Relaxed structures from a DFT study of Mg on Al's site at the threading edge (a-type) dislocation in AlN (P63mc)

They can include metastable forms and reference structures, such as a clean host or a free molecule. Learned potentials proposed many of the starting structures, and made any amorphous part.

The defect in the perfect supercell (Al335MgN336, net moment 1 μB), relaxed in r2SCAN:
672
Lattice="17.088 -18.8346 0 20.1949 18.8346 0 0 0 9.9566" pbc="T T T"
N 15.527 -14.338 1.887
N 18.649 -14.338 1.887
N 21.754 -14.347 1.883
N 10.87 -11.657 1.884
N 13.974 -11.652 1.885
N 17.088 -11.655 1.883
N 20.202 -11.652 1.885
N 23.306 -11.657 1.884
N 9.319 -8.968 1.883
N 12.424 -8.965 1.884
N 15.533 -8.966 1.884
N 18.643 -8.966 1.884
N 21.752 -8.964 1.884
N 24.857 -8.967 1.883
N 7.767 -6.279 1.883
N 10.873 -6.277 1.883
N 13.98 -6.276 1.883
N 17.088 -6.276 1.883
N 20.196 -6.276 1.883
N 23.303 -6.276 1.883
N 26.409 -6.278 1.883
N 29.515 -6.28 1.883
N 6.215 -3.59 1.883
N 9.321 -3.587 1.883
N 12.428 -3.587 1.883
N 15.535 -3.587 1.883
N 18.642 -3.587 1.883
N 21.748 -3.587 1.883
N 24.855 -3.587 1.883
N 27.961 -3.588 1.883
N 31.067 -3.59 1.883
N 1.559 -0.91 1.887
N 4.664 -0.899 1.882
N 7.77 -0.897 1.883
N 10.876 -0.897 1.883
N 13.982 -0.897 1.883
N 17.088 -0.897 1.883
N 20.194 -0.897 1.883
N 23.301 -0.897 1.883
N 26.407 -0.897 1.883
N 29.512 -0.897 1.883
N 32.618 -0.899 1.882
N 35.723 -0.91 1.887
N 3.121 1.795 1.887
N 6.224 1.796 1.885
N 9.326 1.795 1.884
N 12.43 1.794 1.883
N 15.536 1.794 1.883
N 18.641 1.794 1.883
N 21.747 1.794 1.883
N 24.852 1.794 1.883
N 27.957 1.794 1.884
N 31.059 1.796 1.885
N 34.162 1.794 1.887
N 7.772 4.487 1.884
N 10.877 4.485 1.883
N 13.982 4.484 1.883
N 17.088 4.484 1.883
N 20.194 4.483 1.883
N 23.3 4.484 1.883
N 26.406 4.484 1.883
N 29.511 4.486 1.884
N 32.617 4.487 1.883
N 9.323 7.176 1.883
N 12.429 7.174 1.883
N 15.535 7.173 1.883
N 18.641 7.173 1.883
N 21.747 7.173 1.883
N 24.854 7.174 1.883
N 27.96 7.175 1.883
N 10.875 9.866 1.883
N 13.981 9.863 1.883
N 17.088 9.863 1.883
N 20.194 9.862 1.883
N 23.301 9.863 1.883
N 26.408 9.864 1.883
N 15.533 12.551 1.884
N 18.641 12.551 1.883
N 21.748 12.551 1.883
N 24.856 12.551 1.884
N 17.085 15.237 1.884
N 20.194 15.24 1.883
N 23.304 15.237 1.884
N 17.088 -17.041 2.067
Al 13.975 -15.244 2.47
Al 17.088 -15.195 2.479
Al 20.201 -15.243 2.47
Al 12.423 -12.553 2.473
Al 21.753 -12.553 2.473
Al 15.529 -12.542 2.471
Al 18.647 -12.542 2.471
Al 10.872 -9.864 2.473
Al 13.978 -9.859 2.473
Al 17.088 -9.861 2.472
Al 20.198 -9.859 2.473
Al 23.304 -9.863 2.473
Al 26.41 -9.865 2.473
Al 9.32 -7.175 2.473
Al 12.426 -7.172 2.473
Al 15.534 -7.172 2.473
Al 18.642 -7.172 2.473
Al 21.75 -7.172 2.473
Al 24.856 -7.174 2.473
Al 27.962 -7.176 2.473
Al 4.664 -4.491 2.473
Al 7.769 -4.486 2.473
Al 10.874 -4.483 2.473
Al 13.981 -4.483 2.473
Al 17.088 -4.483 2.473
Al 20.195 -4.483 2.473
Al 23.302 -4.483 2.473
Al 26.408 -4.484 2.473
Al 29.514 -4.486 2.473
Al 3.116 -1.806 2.471
Al 6.218 -1.796 2.472
Al 9.323 -1.794 2.473
Al 12.429 -1.793 2.473
Al 15.535 -1.793 2.473
Al 18.641 -1.793 2.473
Al 21.748 -1.793 2.473
Al 24.854 -1.794 2.473
Al 27.959 -1.795 2.473
Al 31.065 -1.797 2.472
Al 34.166 -1.806 2.471
Al 1.599 0.871 2.479
Al 4.675 0.895 2.471
Al 7.774 0.897 2.473
Al 10.878 0.897 2.473
Al 13.983 0.897 2.473
Al 17.088 0.897 2.473
Al 20.194 0.897 2.473
Al 23.3 0.897 2.473
Al 26.405 0.896 2.473
Al 29.508 0.896 2.473
Al 32.607 0.894 2.471
Al 35.684 0.871 2.479
Al 6.219 3.59 2.473
Al 9.324 3.588 2.473
Al 12.429 3.587 2.473
Al 15.535 3.587 2.473
Al 18.641 3.587 2.473
Al 21.747 3.587 2.473
Al 24.853 3.587 2.473
Al 27.959 3.588 2.473
Al 31.064 3.589 2.473
Al 7.77 6.28 2.473
Al 10.876 6.278 2.473
Al 13.982 6.277 2.473
Al 17.088 6.277 2.473
Al 20.194 6.277 2.473
Al 23.301 6.277 2.473
Al 26.407 6.278 2.473
Al 29.513 6.279 2.473
Al 12.428 8.968 2.473
Al 15.534 8.967 2.473
Al 18.641 8.966 2.473
Al 21.748 8.966 2.473
Al 24.855 8.967 2.473
Al 27.961 8.968 2.473
Al 13.979 11.656 2.473
Al 17.087 11.656 2.473
Al 20.194 11.655 2.473
Al 23.302 11.656 2.473
Al 26.41 11.657 2.473
Al 15.53 14.344 2.473
Al 18.64 14.344 2.473
Al 21.749 14.344 2.473
Al 20.195 17.033 2.47
N 13.976 -15.245 4.37
N 17.088 -15.242 4.386
N 20.2 -15.244 4.37
N 12.425 -12.554 4.373
N 21.751 -12.554 4.373
N 15.533 -12.55 4.371
N 18.643 -12.55 4.371
N 10.873 -9.864 4.373
N 13.98 -9.861 4.373
N 17.088 -9.862 4.372
N 20.196 -9.861 4.373
N 23.303 -9.864 4.373
N 26.409 -9.865 4.373
N 9.321 -7.175 4.373
N 12.427 -7.173 4.373
N 15.534 -7.173 4.373
N 18.642 -7.173 4.372
N 21.749 -7.172 4.373
N 24.855 -7.174 4.373
N 27.961 -7.176 4.372
N 4.663 -4.488 4.373
N 7.769 -4.485 4.372
N 10.875 -4.484 4.372
N 13.981 -4.483 4.372
N 17.088 -4.483 4.372
N 20.195 -4.483 4.372
N 23.302 -4.483 4.372
N 26.408 -4.485 4.372
N 29.514 -4.486 4.372
N 3.111 -1.799 4.371
N 6.216 -1.795 4.372
N 9.323 -1.794 4.372
N 12.429 -1.794 4.372
N 15.535 -1.793 4.372
N 18.641 -1.793 4.372
N 21.748 -1.793 4.372
N 24.854 -1.794 4.372
N 27.96 -1.795 4.372
N 31.066 -1.796 4.372
N 34.171 -1.799 4.371
N 1.558 0.894 4.386
N 4.667 0.895 4.371
N 7.772 0.896 4.373
N 10.877 0.897 4.373
N 13.982 0.897 4.372
N 17.088 0.897 4.372
N 20.194 0.897 4.372
N 23.3 0.897 4.372
N 26.406 0.896 4.373
N 29.511 0.896 4.373
N 32.616 0.895 4.371
N 35.725 0.894 4.386
N 6.217 3.589 4.373
N 9.323 3.588 4.373
N 12.429 3.587 4.372
N 15.535 3.587 4.372
N 18.641 3.587 4.372
N 21.747 3.587 4.372
N 24.854 3.587 4.372
N 27.96 3.587 4.373
N 31.066 3.588 4.373
N 7.769 6.279 4.373
N 10.875 6.278 4.373
N 13.981 6.277 4.372
N 17.088 6.277 4.372
N 20.194 6.277 4.372
N 23.301 6.277 4.372
N 26.407 6.278 4.373
N 29.514 6.279 4.373
N 12.427 8.968 4.372
N 15.534 8.967 4.372
N 18.641 8.967 4.372
N 21.748 8.967 4.372
N 24.855 8.967 4.373
N 27.962 8.968 4.373
N 13.979 11.657 4.373
N 17.087 11.657 4.372
N 20.194 11.657 4.373
N 23.302 11.657 4.372
N 26.41 11.658 4.373
N 15.531 14.346 4.373
N 18.64 14.347 4.372
N 21.749 14.347 4.372
N 20.195 17.035 4.37
Al 17.088 -17.041 4.977
Al 15.522 -14.341 4.962
Al 18.654 -14.341 4.962
Al 21.754 -14.347 4.963
Al 10.871 -11.658 4.962
Al 13.977 -11.654 4.962
Al 17.088 -11.655 4.963
Al 20.199 -11.654 4.962
Al 23.305 -11.657 4.962
Al 9.319 -8.968 4.962
Al 12.426 -8.966 4.962
Al 15.534 -8.966 4.962
Al 18.642 -8.966 4.962
Al 21.75 -8.966 4.962
Al 24.857 -8.968 4.962
Al 7.767 -6.279 4.962
Al 10.873 -6.277 4.962
Al 13.981 -6.277 4.962
Al 17.088 -6.276 4.962
Al 20.195 -6.276 4.962
Al 23.303 -6.277 4.962
Al 26.409 -6.278 4.962
Al 29.515 -6.28 4.962
Al 6.215 -3.589 4.962
Al 9.322 -3.587 4.962
Al 12.428 -3.587 4.962
Al 15.535 -3.587 4.962
Al 18.642 -3.587 4.962
Al 21.748 -3.587 4.962
Al 24.855 -3.587 4.962
Al 27.961 -3.588 4.962
Al 31.067 -3.59 4.962
Al 1.555 -0.912 4.962
Al 4.664 -0.899 4.963
Al 7.77 -0.897 4.962
Al 10.876 -0.897 4.962
Al 13.982 -0.897 4.962
Al 17.088 -0.897 4.962
Al 20.194 -0.897 4.962
Al 23.301 -0.897 4.962
Al 26.407 -0.897 4.962
Al 29.513 -0.898 4.962
Al 32.619 -0.899 4.963
Al 35.727 -0.912 4.962
Al 3.121 1.8 4.962
Al 6.22 1.794 4.962
Al 9.324 1.794 4.962
Al 12.43 1.794 4.962
Al 15.535 1.794 4.962
Al 18.641 1.794 4.962
Al 21.747 1.793 4.962
Al 24.853 1.794 4.962
Al 27.958 1.794 4.962
Al 31.062 1.794 4.962
Al 34.162 1.8 4.962
Al 7.77 4.486 4.962
Al 10.876 4.485 4.962
Al 13.982 4.484 4.962
Al 17.088 4.484 4.962
Al 20.194 4.484 4.962
Al 23.3 4.484 4.962
Al 26.406 4.484 4.962
Al 29.512 4.485 4.962
Al 32.617 4.487 4.963
Al 9.322 7.176 4.962
Al 12.428 7.174 4.962
Al 15.535 7.174 4.962
Al 18.641 7.173 4.962
Al 21.748 7.173 4.962
Al 24.854 7.174 4.962
Al 27.96 7.175 4.962
Al 10.875 9.866 4.962
Al 13.981 9.864 4.962
Al 17.087 9.863 4.962
Al 20.194 9.863 4.962
Al 23.301 9.863 4.962
Al 26.408 9.864 4.962
Al 15.533 12.553 4.962
Al 18.641 12.553 4.962
Al 21.748 12.553 4.962
Al 24.856 12.553 4.962
Al 17.085 15.241 4.962
Al 20.195 15.241 4.962
Al 23.304 15.241 4.962
N 17.088 -17.041 6.89
N 15.526 -14.343 6.856
N 18.65 -14.342 6.856
N 21.753 -14.348 6.862
N 10.871 -11.658 6.862
N 13.977 -11.654 6.86
N 17.088 -11.656 6.863
N 20.199 -11.654 6.86
N 23.305 -11.657 6.862
N 9.319 -8.968 6.862
N 12.425 -8.966 6.861
N 15.534 -8.966 6.862
N 18.642 -8.966 6.862
N 21.751 -8.965 6.861
N 24.857 -8.968 6.862
N 7.767 -6.279 6.862
N 10.873 -6.277 6.861
N 13.98 -6.277 6.862
N 17.088 -6.277 6.862
N 20.196 -6.277 6.862
N 23.303 -6.277 6.861
N 26.409 -6.278 6.862
N 29.515 -6.28 6.862
N 6.215 -3.589 6.862
N 9.321 -3.587 6.862
N 12.428 -3.587 6.862
N 15.535 -3.587 6.862
N 18.642 -3.587 6.862
N 21.748 -3.587 6.862
N 24.855 -3.587 6.862
N 27.961 -3.588 6.862
N 31.067 -3.59 6.862
N 1.555 -0.908 6.856
N 4.662 -0.898 6.863
N 7.769 -0.897 6.862
N 10.876 -0.897 6.862
N 13.982 -0.897 6.862
N 17.088 -0.897 6.862
N 20.194 -0.897 6.862
N 23.301 -0.897 6.862
N 26.407 -0.897 6.862
N 29.513 -0.898 6.862
N 32.62 -0.899 6.863
N 35.727 -0.908 6.856
N 3.117 1.797 6.856
N 6.22 1.795 6.86
N 9.325 1.794 6.861
N 12.43 1.794 6.861
N 15.535 1.794 6.861
N 18.641 1.794 6.861
N 21.747 1.793 6.861
N 24.853 1.794 6.861
N 27.958 1.794 6.861
N 31.062 1.795 6.86
N 34.165 1.797 6.856
N 7.771 4.486 6.862
N 10.876 4.485 6.862
N 13.982 4.484 6.862
N 17.088 4.484 6.861
N 20.194 4.484 6.861
N 23.3 4.484 6.862
N 26.406 4.484 6.862
N 29.512 4.485 6.862
N 32.618 4.487 6.862
N 9.323 7.176 6.862
N 12.429 7.174 6.862
N 15.535 7.174 6.861
N 18.641 7.173 6.861
N 21.747 7.173 6.861
N 24.854 7.174 6.862
N 27.96 7.175 6.862
N 10.875 9.866 6.862
N 13.981 9.864 6.861
N 17.088 9.863 6.861
N 20.194 9.863 6.861
N 23.301 9.863 6.862
N 26.408 9.864 6.861
N 15.533 12.552 6.861
N 18.641 12.552 6.861
N 21.748 12.552 6.861
N 24.856 12.552 6.861
N 17.085 15.24 6.86
N 20.194 15.242 6.862
N 23.304 15.241 6.86
Al 13.977 -15.245 7.453
Al 17.088 -15.225 7.461
Al 20.198 -15.245 7.453
Al 12.425 -12.553 7.451
Al 21.751 -12.553 7.451
Al 15.531 -12.548 7.454
Al 18.645 -12.548 7.454
Al 10.872 -9.864 7.451
Al 13.979 -9.861 7.451
Al 17.088 -9.861 7.452
Al 20.197 -9.861 7.451
Al 23.304 -9.863 7.451
Al 26.41 -9.865 7.451
Al 9.32 -7.175 7.451
Al 12.427 -7.173 7.451
Al 15.534 -7.173 7.451
Al 18.642 -7.172 7.451
Al 21.75 -7.172 7.451
Al 24.856 -7.174 7.451
Al 27.962 -7.176 7.451
Al 4.663 -4.489 7.451
Al 7.768 -4.485 7.451
Al 10.874 -4.484 7.451
Al 13.981 -4.483 7.451
Al 17.088 -4.483 7.451
Al 20.195 -4.483 7.451
Al 23.302 -4.483 7.451
Al 26.408 -4.484 7.451
Al 29.514 -4.486 7.451
Al 3.112 -1.801 7.454
Al 6.217 -1.796 7.452
Al 9.323 -1.794 7.451
Al 12.429 -1.793 7.451
Al 15.535 -1.793 7.451
Al 18.641 -1.793 7.451
Al 21.748 -1.793 7.451
Al 24.854 -1.794 7.451
Al 27.96 -1.795 7.451
Al 31.065 -1.796 7.452
Al 34.17 -1.802 7.454
Al 1.572 0.886 7.46
Al 4.669 0.896 7.454
Al 7.773 0.897 7.451
Al 10.877 0.897 7.451
Al 13.983 0.897 7.451
Al 17.088 0.897 7.451
Al 20.194 0.897 7.451
Al 23.3 0.897 7.451
Al 26.405 0.897 7.451
Al 29.51 0.896 7.451
Al 32.613 0.896 7.454
Al 35.71 0.886 7.461
Al 6.218 3.588 7.451
Al 9.324 3.588 7.451
Al 12.429 3.587 7.451
Al 15.535 3.587 7.451
Al 18.641 3.587 7.451
Al 21.747 3.587 7.451
Al 24.853 3.587 7.451
Al 27.959 3.588 7.451
Al 31.065 3.588 7.451
Al 7.77 6.279 7.451
Al 10.876 6.278 7.451
Al 13.982 6.277 7.451
Al 17.088 6.277 7.451
Al 20.194 6.277 7.451
Al 23.301 6.277 7.451
Al 26.407 6.278 7.451
Al 29.513 6.279 7.451
Al 12.428 8.968 7.451
Al 15.534 8.967 7.451
Al 18.641 8.966 7.451
Al 21.748 8.967 7.451
Al 24.855 8.967 7.451
Al 27.961 8.968 7.451
Al 13.98 11.657 7.451
Al 17.087 11.656 7.451
Al 20.194 11.656 7.451
Al 23.302 11.656 7.451
Al 26.409 11.657 7.451
Al 15.531 14.345 7.451
Al 18.64 14.346 7.451
Al 21.749 14.346 7.451
Al 20.195 17.037 7.453
N 17.088 -15.109 9.331
N 1.673 0.828 9.331
N 35.61 0.828 9.331
N 13.976 -15.244 9.354
N 20.2 -15.244 9.354
N 12.422 -12.552 9.351
N 21.754 -12.552 9.351
N 15.519 -12.526 9.352
N 18.657 -12.526 9.352
N 10.872 -9.863 9.351
N 13.976 -9.854 9.35
N 17.088 -9.857 9.351
N 20.201 -9.854 9.35
N 23.304 -9.863 9.351
N 26.41 -9.865 9.351
N 9.321 -7.175 9.351
N 12.426 -7.17 9.351
N 15.534 -7.171 9.351
N 18.642 -7.171 9.351
N 21.75 -7.17 9.351
N 24.856 -7.174 9.351
N 27.961 -7.176 9.351
N 4.667 -4.495 9.35
N 7.77 -4.486 9.351
N 10.875 -4.483 9.351
N 13.981 -4.482 9.351
N 17.088 -4.482 9.351
N 20.195 -4.482 9.351
N 23.302 -4.483 9.351
N 26.407 -4.485 9.351
N 29.512 -4.487 9.351
N 3.125 -1.822 9.351
N 6.221 -1.798 9.351
N 9.324 -1.794 9.351
N 12.429 -1.793 9.351
N 15.535 -1.793 9.351
N 18.641 -1.793 9.351
N 21.747 -1.793 9.351
N 24.853 -1.794 9.351
N 27.958 -1.795 9.351
N 31.061 -1.799 9.351
N 34.158 -1.822 9.351
N 4.694 0.895 9.351
N 7.78 0.896 9.35
N 10.88 0.897 9.351
N 13.983 0.897 9.351
N 17.088 0.897 9.351
N 20.194 0.897 9.351
N 23.299 0.897 9.351
N 26.403 0.896 9.351
N 29.502 0.896 9.35
N 32.589 0.895 9.351
N 6.221 3.59 9.351
N 9.325 3.588 9.351
N 12.43 3.587 9.351
N 15.535 3.587 9.351
N 18.641 3.587 9.351
N 21.747 3.587 9.351
N 24.853 3.587 9.351
N 27.958 3.588 9.351
N 31.062 3.59 9.351
N 7.771 6.28 9.351
N 10.876 6.278 9.351
N 13.982 6.277 9.351
N 17.088 6.277 9.351
N 20.194 6.277 9.351
N 23.301 6.277 9.351
N 26.407 6.278 9.351
N 29.512 6.279 9.351
N 12.427 8.967 9.351
N 15.534 8.966 9.351
N 18.641 8.966 9.351
N 21.748 8.966 9.351
N 24.855 8.967 9.351
N 27.961 8.968 9.351
N 13.978 11.655 9.351
N 17.087 11.655 9.351
N 20.195 11.655 9.351
N 23.302 11.655 9.351
N 26.411 11.655 9.351
N 15.527 14.339 9.35
N 18.64 14.342 9.351
N 21.749 14.343 9.351
N 20.195 17.035 9.354
Mg 17.088 -17.041 9.855
Al 15.529 -14.323 9.935
Al 18.647 -14.323 9.935
Al 21.754 -14.347 9.939
Al 10.869 -11.657 9.94
Al 17.088 -11.652 9.936
Al 23.307 -11.656 9.94
Al 13.97 -11.645 9.941
Al 20.206 -11.645 9.941
Al 9.319 -8.968 9.94
Al 12.423 -8.963 9.94
Al 15.533 -8.964 9.94
Al 18.643 -8.964 9.94
Al 21.753 -8.962 9.94
Al 24.857 -8.967 9.94
Al 7.767 -6.279 9.94
Al 10.873 -6.276 9.94
Al 13.98 -6.276 9.94
Al 17.088 -6.276 9.94
Al 20.196 -6.275 9.94
Al 23.303 -6.275 9.94
Al 26.409 -6.278 9.94
Al 29.514 -6.28 9.94
Al 6.216 -3.591 9.939
Al 9.322 -3.587 9.94
Al 12.428 -3.587 9.94
Al 15.535 -3.586 9.94
Al 18.642 -3.586 9.94
Al 21.748 -3.586 9.94
Al 24.855 -3.587 9.94
Al 27.96 -3.588 9.94
Al 31.066 -3.592 9.939
Al 1.574 -0.915 9.935
Al 4.666 -0.9 9.936
Al 7.772 -0.897 9.939
Al 10.877 -0.897 9.94
Al 13.982 -0.897 9.94
Al 17.088 -0.897 9.94
Al 20.194 -0.897 9.94
Al 23.3 -0.897 9.94
Al 26.406 -0.897 9.94
Al 29.511 -0.898 9.94
Al 32.616 -0.901 9.936
Al 35.708 -0.916 9.935
Al 3.133 1.785 9.935
Al 6.231 1.796 9.941
Al 9.329 1.795 9.94
Al 12.431 1.794 9.94
Al 15.536 1.794 9.94
Al 18.641 1.794 9.94
Al 21.747 1.793 9.94
Al 24.851 1.794 9.94
Al 27.954 1.794 9.94
Al 31.051 1.795 9.941
Al 34.149 1.785 9.935
Al 7.772 4.487 9.94
Al 10.877 4.485 9.94
Al 13.982 4.484 9.94
Al 17.088 4.484 9.94
Al 20.194 4.483 9.94
Al 23.3 4.484 9.94
Al 26.405 4.485 9.94
Al 29.51 4.486 9.94
Al 32.617 4.488 9.939
Al 9.323 7.176 9.94
Al 12.429 7.174 9.94
Al 15.535 7.173 9.94
Al 18.641 7.173 9.94
Al 21.747 7.173 9.94
Al 24.854 7.174 9.94
Al 27.959 7.175 9.94
Al 10.875 9.865 9.94
Al 13.98 9.863 9.94
Al 17.087 9.862 9.94
Al 20.194 9.862 9.94
Al 23.301 9.862 9.94
Al 26.408 9.863 9.94
Al 15.531 12.549 9.94
Al 24.858 12.549 9.94
Al 18.641 12.55 9.94
Al 21.748 12.55 9.94
Al 17.081 15.23 9.941
Al 20.195 15.24 9.939
Al 23.308 15.231 9.94
